Relaxed structures: P-1 CaGe2O5(010) on I-42d CuGaSe2(101)

2 cells of CaGe2O5(010) on 2 of CuGaSe2(101), with [001] along [11-1]; the film is strained by −1.0% and −3.8% in the plane and +1.8% along its normal. The learned potential PET-MAD placed the film on the substrate, for up to three pairs of terminations. DFT then relaxed up to 6 Å on each side of the interface, with the rest of the substrate held and the rest of the film rigid, and the same atoms of each slab alone.

The interface (16 Ca, 20 Cu, 20 Ga, 32 Ge, 80 O and 40 Se atoms), relaxed in r2SCAN+rVV10:
208
Lattice="-2.7971 6.1885 0 -8.3915 -6.1885 0 0 0 60.48" pbc="T T F"
Se -7.374 1.667 7.386
Se -1.78 1.667 7.386
Cu -8.472 -5.806 8.077
Cu -5.675 0.382 8.077
Cu -8.714 -3.24 8.672
Cu -5.917 2.949 8.672
Se -9.686 -0.962 8.969
Se -4.092 -0.962 8.969
Ga -8.307 1.01 9.478
Ga -2.712 1.01 9.478
Se -6.971 -3.348 10.223
Se -4.174 2.841 10.223
Ga -5.59 -1.436 10.82
Ga -2.793 4.752 10.82
Se -6.996 0.419 11.458
Se -1.402 0.419 11.458
Cu -8.397 -3.923 12.061
Cu -5.6 2.265 12.061
Se -9.768 -2.063 12.685
Se -4.174 -2.063 12.685
Cu -8.392 -0.199 13.309
Cu -2.797 -0.199 13.309
Se -6.993 -4.535 13.913
Se -4.196 1.654 13.913
Ga -5.594 -2.662 14.556
Ga -2.797 3.527 14.556
Se -7.014 -0.798 15.18
Se -1.42 -0.798 15.18
Ga -8.392 -5.124 15.804
Ga -5.594 1.065 15.804
Se -6.993 2.938 16.447
Se -1.399 2.938 16.447
Cu -8.392 -1.397 17.052
Cu -2.797 -1.397 17.052
Se -9.768 0.466 17.675
Se -4.174 0.466 17.675
Cu -5.594 -3.859 18.299
Cu -2.797 2.329 18.299
Se -6.993 -2.006 18.904
Se -4.196 4.183 18.904
Ga -5.594 -0.133 19.547
Ga -2.797 6.055 19.547
Se -7.014 1.73 20.17
Se -1.42 1.73 20.17
Ga -8.392 -2.595 20.794
Ga -5.594 3.593 20.794
Se -9.79 -0.722 21.437
Se -4.196 -0.722 21.437
Cu -8.392 1.131 22.042
Cu -2.797 1.131 22.042
Se -6.971 -3.194 22.666
Se -4.174 2.994 22.666
Cu -5.594 -1.331 23.289
Cu -2.797 4.858 23.289
Se -6.993 0.523 23.894
Se -1.399 0.523 23.894
Ga -8.392 -3.793 24.537
Ga -5.594 2.396 24.537
Se -9.812 -1.93 25.161
Se -4.217 -1.93 25.161
Ga -8.392 -0.066 25.784
Ga -2.797 -0.066 25.784
Se -4.176 1.838 26.376
Se -6.992 -4.402 26.468
Cu -2.954 3.838 26.979
Cu -5.566 -2.558 27.108
Se -6.967 -0.649 27.64
Se -1.619 -0.69 27.779
Cu -5.473 1.121 28.216
Cu -8.466 -5.124 28.267
Se -1.466 2.996 28.678
Se -6.818 3.041 28.901
Ga -8.5 -1.346 29.38
Ga -6.124 -3.695 29.79
Se -9.919 0.411 30.23
Se -4.32 0.791 30.269
Ga -3.305 -1.347 30.422
Ga -2.583 2.398 30.708
Se -7.056 -2.047 31.105
Se -4.043 4.204 31.581
O -1.264 1.884 31.966
O -4.259 -1.677 32.147
Ca -10.68 -0.299 33.238
Ca -6.21 2.573 33.162
Ge -4.807 -0.487 33.319
Ge -9.285 -3.398 33.39
O -8.776 -1.715 33.425
O -4.278 1.207 33.418
O -6.481 -0.117 33.791
O -2.373 3.082 34.255
O -8.175 -4.4 34.374
O -8.902 0.462 34.478
O -3.995 -1.315 34.668
O -4.839 3.321 34.742
Ge -7.788 -1.004 34.808
Ge -3.614 1.96 34.981
O -6.585 -2.398 35.067
Ge -6.469 -4.157 35.19
O -2.36 0.614 35.215
Ge -2.275 -1.183 35.273
O -7.442 2.395 35.591
O -3.237 5.427 35.581
O -8.958 -1.961 36.207
O -4.79 1.058 36.253
O -7.139 -0.29 36.513
Ca -5.097 -1.532 36.63
Ge -6.49 1.338 36.605
Ca -0.879 1.545 36.603
Ge -2.27 4.367 36.6
O -2.928 2.748 36.696
O -6.945 -4.681 36.866
O -2.728 -1.691 36.947
O -10.647 -1.125 38.239
O -6.478 1.955 38.252
Ge -6.827 -4.015 38.481
O -6.223 -2.377 38.501
Ca -8.328 -1.106 38.472
Ge -2.631 -0.921 38.481
O -2.027 0.717 38.501
Ca -4.132 1.989 38.472
O -8.506 -3.744 38.922
O -4.311 -0.65 38.922
O -8.722 1.154 39.562
O -4.526 4.248 39.562
O -6.69 -0.262 39.768
O -2.495 2.832 39.768
Ge -5.527 -1.598 40.103
Ge -6.926 1.495 40.103
Ge -1.331 1.496 40.103
Ge -2.73 4.589 40.103
O -4.364 -2.936 40.437
O -0.169 0.159 40.437
O -9.325 -1.259 40.642
O -5.13 1.835 40.642
O -6.745 -2.55 41.282
O -2.549 0.545 41.282
O -9.027 -3.915 41.704
Ge -8.423 -2.277 41.723
O -4.832 -0.821 41.704
Ge -4.227 0.817 41.723
Ca -9.719 1.002 41.732
Ca -5.523 4.097 41.732
O -7.386 0.983 41.933
O -3.19 4.077 41.933
O -8.372 -1.599 43.335
O -4.176 1.496 43.335
Ca -6.039 -1.617 43.535
Ca -1.843 1.478 43.535
Ge -7.335 1.663 43.544
Ge -3.139 4.757 43.544
O -8.129 -5.982 43.564
O -3.933 -2.888 43.564
O -6.217 -4.255 43.985
O -2.021 -1.161 43.985
O -6.433 0.643 44.625
O -2.237 3.737 44.625
O -8.596 -3.868 44.831
O -4.401 -0.774 44.831
Ge -7.433 -5.204 45.165
Ge -8.832 -2.11 45.166
Ge -3.237 -2.109 45.165
Ge -4.636 0.984 45.166
O -9.068 -0.353 45.5
O -4.872 2.742 45.5
O -7.036 -1.77 45.705
O -2.84 1.324 45.705
O -4.455 -3.061 46.345
O -0.26 0.034 46.345
O -6.738 -4.426 46.767
Ge -6.133 -2.789 46.786
O -2.542 -1.332 46.767
Ge -1.938 0.306 46.786
Ca -7.429 0.491 46.795
Ca -3.233 3.586 46.795
O -9.292 -2.622 46.996
O -5.096 0.472 46.996
O -6.054 -2.036 48.34
O -1.858 1.059 48.34
Ca -7.844 -5.282 48.618
Ca -3.648 -2.188 48.618
Ge -9.264 -1.96 48.646
Ge -5.068 1.134 48.646
O -8.629 -0.336 48.698
O -4.433 2.758 48.698
O -6.757 1.273 49.09
O -2.561 4.367 49.09
O -8.291 -3.008 49.661
O -4.095 0.086 49.661
Ge -6.449 -2.624 50.004
Ge -2.253 0.47 50.004
O -6.378 -4.408 50.139
O -2.182 -1.314 50.139
Ge -7.929 0.425 50.472
Ge -3.734 3.52 50.472
O -4.728 -2.469 50.556
O -0.532 0.625 50.556
O -6.793 -1.054 50.777
O -2.597 2.041 50.777
O -9.176 -0.58 51.384
O -4.981 2.514 51.384
Ca -9.223 -3.343 51.917
Ge -10.814 -0.15 51.908
Ca -5.027 -0.249 51.917
O -7.117 1.22 51.94
Ge -6.618 2.944 51.908
O -2.921 4.315 51.94
O -8.294 -5.099 53.042
O -4.099 -2.005 53.042

The strained slab of P-1 CaGe2O5(010) alone (16 Ca, 32 Ge and 80 O atoms), relaxed in r2SCAN+rVV10:
128
Lattice="-2.7971 6.1885 0 -8.3915 -6.1885 0 0 0 34.56" pbc="T T F"
O -8.847 -4.812 6.864
O -4.653 -1.719 6.864
Ge -9.139 -3.581 7.999
O -8.643 -1.856 7.973
Ge -4.944 -0.487 7.999
Ca -10.735 -0.373 7.991
O -4.447 1.237 7.972
Ca -6.539 2.721 7.992
O -6.58 -0.066 8.531
O -2.384 3.028 8.531
O -8.971 0.41 9.147
O -4.775 3.504 9.147
O -8.231 -4.354 9.355
O -4.036 -1.26 9.355
Ge -7.826 -1.068 9.436
Ge -3.63 2.026 9.435
O -6.572 -2.418 9.757
O -2.376 0.677 9.757
Ge -6.511 -4.2 9.906
Ge -2.316 -1.106 9.906
O -7.463 2.371 10.252
O -3.268 5.465 10.252
O -8.997 -1.923 10.817
O -4.801 1.172 10.817
O -7.134 -0.311 11.202
O -2.939 2.783 11.202
Ca -5.115 -1.544 11.292
Ge -6.491 1.31 11.252
Ca -0.919 1.55 11.292
Ge -2.296 4.404 11.252
O -6.91 -4.768 11.578
O -2.714 -1.674 11.578
O -10.658 -1.144 12.901
O -6.462 1.951 12.901
Ge -6.83 -4.016 13.133
Ca -8.331 -1.106 13.123
Ge -2.634 -0.921 13.133
Ca -4.136 1.988 13.123
O -6.226 -2.378 13.152
O -2.03 0.716 13.152
O -8.509 -3.745 13.573
O -4.314 -0.651 13.573
O -8.725 1.153 14.213
O -4.529 4.248 14.213
O -6.693 -0.263 14.419
O -2.498 2.831 14.419
Ge -5.53 -1.599 14.754
Ge -6.929 1.495 14.754
Ge -1.334 1.495 14.754
Ge -2.733 4.589 14.754
O -4.367 -2.937 15.088
O -0.172 0.158 15.088
O -9.328 -1.26 15.293
O -5.133 1.834 15.293
O -6.748 -2.55 15.933
O -2.552 0.544 15.933
O -9.03 -3.916 16.355
Ge -8.426 -2.278 16.375
O -4.835 -0.821 16.355
Ge -4.23 0.816 16.375
Ca -9.722 1.002 16.383
Ca -5.526 4.096 16.383
O -7.389 0.982 16.584
O -3.193 4.077 16.584
O -8.375 -1.599 17.986
O -4.179 1.495 17.986
O -8.132 -5.983 18.215
O -3.936 -2.889 18.215
Ca -6.042 -1.617 18.186
Ca -1.846 1.477 18.186
Ge -7.338 1.662 18.195
Ge -3.142 4.756 18.195
O -6.22 -4.256 18.636
O -2.024 -1.162 18.636
O -6.436 0.642 19.276
O -2.24 3.736 19.276
O -8.6 -3.869 19.482
O -4.404 -0.774 19.482
Ge -7.436 -5.204 19.817
Ge -8.835 -2.111 19.817
Ge -3.24 -2.11 19.817
Ge -4.64 0.983 19.817
O -9.071 -0.353 20.151
O -4.875 2.741 20.151
O -7.039 -1.771 20.356
O -2.843 1.323 20.356
O -4.458 -3.061 20.996
O -0.263 0.033 20.996
O -6.741 -4.427 21.418
Ge -6.137 -2.789 21.437
O -2.545 -1.332 21.418
Ge -1.941 0.305 21.437
Ca -7.432 0.491 21.446
Ca -3.236 3.585 21.446
O -9.295 -2.623 21.647
O -5.099 0.471 21.647
O -6.057 -2.036 22.991
O -1.861 1.058 22.991
Ca -7.847 -5.283 23.269
Ca -3.651 -2.189 23.269
Ge -9.267 -1.96 23.297
O -8.632 -0.337 23.349
Ge -5.071 1.134 23.297
O -4.436 2.758 23.349
O -6.76 1.272 23.741
O -2.564 4.367 23.741
O -8.294 -3.009 24.312
O -4.098 0.085 24.312
Ge -6.452 -2.625 24.655
Ge -2.256 0.47 24.655
O -6.381 -4.409 24.79
O -2.185 -1.315 24.79
Ge -7.933 0.425 25.124
Ge -3.737 3.519 25.124
O -4.731 -2.47 25.207
O -0.536 0.624 25.207
O -6.796 -1.054 25.428
O -2.6 2.04 25.428
O -9.18 -0.581 26.035
O -4.984 2.513 26.035
Ca -9.226 -3.344 26.569
Ge -10.817 -0.151 26.559
Ca -5.031 -0.249 26.569
O -7.12 1.22 26.591
Ge -6.621 2.943 26.559
O -2.924 4.314 26.591
O -8.297 -5.099 27.693
O -4.102 -2.005 27.693

The interface (16 Ca, 20 Cu, 20 Ga, 32 Ge, 80 O and 40 Se atoms), relaxed in r2SCAN+rVV10:
208
Lattice="-2.7971 6.1885 0 -8.3915 -6.1885 0 0 0 60.48" pbc="T T F"
Se -9.774 -0.883 7.163
Se -4.179 -0.883 7.163
Se -7.077 -3.274 8.174
Se -4.28 2.914 8.174
Ga -8.784 0.838 8.352
Ga -3.19 0.838 8.352
Ga -5.606 -1.532 8.948
Ga -2.809 4.657 8.948
Se -6.907 0.423 9.727
Se -1.313 0.423 9.727
Cu -8.279 -3.852 10.168
Cu -5.482 2.336 10.168
Se -9.787 -2.083 10.865
Se -4.193 -2.083 10.865
Cu -8.424 -0.21 11.48
Cu -2.83 -0.21 11.48
Se -6.998 -4.522 12.099
Se -4.201 1.666 12.099
Ga -5.594 -2.662 12.74
Ga -2.797 3.527 12.74
Se -7.014 -0.798 13.364
Se -1.42 -0.798 13.364
Ga -8.392 -5.124 13.987
Ga -5.594 1.065 13.987
Se -6.993 2.938 14.63
Se -1.399 2.938 14.63
Cu -8.392 -1.397 15.235
Cu -2.797 -1.397 15.235
Se -9.768 0.466 15.859
Se -4.174 0.466 15.859
Cu -5.594 -3.859 16.482
Cu -2.797 2.329 16.482
Se -6.993 -2.006 17.087
Se -4.196 4.183 17.087
Ga -5.594 -0.133 17.73
Ga -2.797 6.055 17.73
Se -7.014 1.73 18.354
Se -1.42 1.73 18.354
Ga -8.392 -2.595 18.978
Ga -5.594 3.593 18.978
Se -9.79 -0.722 19.621
Se -4.196 -0.722 19.621
Cu -8.392 1.131 20.225
Cu -2.797 1.131 20.225
Se -6.971 -3.194 20.849
Se -4.174 2.994 20.849
Cu -5.594 -1.331 21.473
Cu -2.797 4.858 21.473
Se -6.993 0.523 22.077
Se -1.399 0.523 22.077
Ga -8.392 -3.793 22.72
Ga -5.594 2.396 22.72
Se -9.812 -1.93 23.344
Se -4.217 -1.93 23.344
Ga -8.392 -0.066 23.968
Ga -2.797 -0.066 23.968
Se -6.993 -4.382 24.611
Se -4.196 1.806 24.611
Cu -5.594 -2.529 25.215
Cu -2.797 3.66 25.215
Se -6.971 -0.665 25.839
Se -1.377 -0.665 25.839
Cu -8.368 -5.009 26.49
Cu -5.585 1.188 26.46
Se -6.969 3.053 27.023
Se -1.403 3.021 27.083
Ga -8.392 -1.312 27.716
Ga -2.787 -1.279 27.69
Se -4.151 0.626 28.29
Se -9.769 0.599 28.357
Ga -5.426 -3.792 28.988
Ga -2.763 2.502 29.037
Se -6.931 -1.923 29.572
Se -4.156 4.43 29.57
Cu -5.86 0.189 29.774
Cu -0.345 0.404 29.895
Cu -8.039 -3.506 30.887
Se -7.075 1.767 30.944
Cu -5.99 3.804 30.91
Se -1.767 1.856 31.119
O -3.15 -0.996 32.361
O -6.928 -3.568 32.533
Ca -3.809 1.014 33.391
O -10.063 -0.381 33.533
Ge -6.712 -4.876 33.634
Ca -7.97 -1.735 33.557
O -5.749 2.494 33.699
Ge -5.359 4.219 33.657
O -3.674 4.005 34.063
O -7.915 0.807 34.206
O -5.521 0.254 34.718
O -9.661 -2.615 34.783
O -7.652 -4.113 34.945
O -3.409 -1.086 34.956
Ge -2.466 4.992 35.019
Ge -6.621 1.753 35.125
O -0.912 0.147 35.342
O -5.072 -3.047 35.382
Ge -5.148 -1.278 35.517
Ge -0.99 1.943 35.47
O -2.826 1.547 35.773
O -7.002 -1.642 35.883
O -9.667 -0.353 36.428
O -5.473 2.653 36.449
O -7.306 1.039 36.829
Ge -3.771 2.574 36.836
O -3.169 4.212 36.778
Ca -6.566 -3.912 36.897
Ca -2.359 -0.705 36.894
Ge -7.981 -0.576 36.861
O -8.978 -3.742 37.172
O -4.744 -0.66 37.169
O -8.014 -1.191 38.513
O -3.779 1.916 38.482
Ge -9.031 -4.492 38.732
Ge -4.835 -1.397 38.732
Ca -10.327 -1.212 38.723
Ca -6.131 1.882 38.723
O -5.439 -3.035 38.752
O -1.244 0.059 38.752
O -7.352 -4.762 39.172
O -3.156 -1.668 39.172
O -5.737 -0.378 39.812
O -1.541 2.716 39.812
O -7.769 1.039 40.019
O -3.573 4.133 40.019
Ge -6.136 -3.814 40.353
Ge -7.533 -0.719 40.354
Ge -1.94 -0.72 40.353
Ge -3.337 2.375 40.354
O -7.298 -2.476 40.688
O -3.102 0.618 40.688
O -9.33 -1.059 40.893
O -5.134 2.035 40.893
O -4.917 -2.863 41.533
O -0.722 0.232 41.533
O -6.831 -4.592 41.955
Ca -8.937 -3.32 41.983
O -2.635 -1.497 41.955
Ca -4.741 -0.226 41.983
Ge -10.232 -0.041 41.974
Ge -6.036 3.054 41.974
O -7.074 -0.207 42.184
O -2.878 2.887 42.184
O -10.283 -0.719 43.586
O -6.087 2.375 43.586
Ca -5.623 -3.796 43.786
O -7.729 -2.524 43.815
Ge -7.125 -0.886 43.795
Ca -1.428 -0.701 43.786
O -3.533 0.57 43.815
Ge -2.929 2.208 43.795
O -5.445 -1.157 44.235
O -1.25 1.937 44.235
O -8.027 0.133 44.875
O -3.831 3.227 44.875
O -7.261 -4.639 45.081
O -3.066 -1.544 45.081
Ge -8.425 -3.303 45.416
Ge -9.823 -0.208 45.416
Ge -4.229 -0.209 45.416
Ge -5.627 2.886 45.416
O -9.587 -1.965 45.751
O -5.392 1.129 45.751
O -7.423 2.546 45.956
O -3.228 5.641 45.956
O -7.207 -2.351 46.595
O -3.011 0.743 46.595
O -9.12 -4.08 47.017
Ge -5.529 -2.624 47.037
O -4.924 -0.986 47.017
Ca -7.03 0.285 47.045
Ge -1.333 0.471 47.037
Ca -2.835 3.379 47.045
O -9.363 0.304 47.247
O -5.167 3.398 47.247
O -5.609 -3.377 48.59
O -1.413 -0.282 48.59
Ca -8.014 -3.224 48.868
O -10.027 -1.982 48.948
Ge -9.391 -0.358 48.896
Ca -3.818 -0.13 48.868
O -5.831 1.112 48.948
Ge -5.196 2.736 48.896
O -7.702 -0.497 49.34
O -3.507 2.597 49.34
O -7.567 -5.498 49.912
O -3.371 -2.404 49.912
Ge -5.214 -2.788 50.255
Ge -1.018 0.306 50.255
O -5.284 -1.004 50.39
O -1.089 2.091 50.39
Ge -6.53 0.351 50.723
Ge -2.334 3.445 50.723
O -6.934 -2.943 50.807
O -2.738 0.152 50.807
O -7.666 1.83 51.028
O -3.471 4.924 51.028
O -9.479 -1.738 51.634
O -5.283 1.357 51.634
Ge -7.841 -2.168 52.158
O -7.343 -0.444 52.191
Ge -3.646 0.927 52.158
Ca -9.432 1.025 52.168
O -3.147 2.65 52.191
Ca -5.236 4.119 52.168
O -7.564 -3.408 53.293
O -3.368 -0.313 53.293
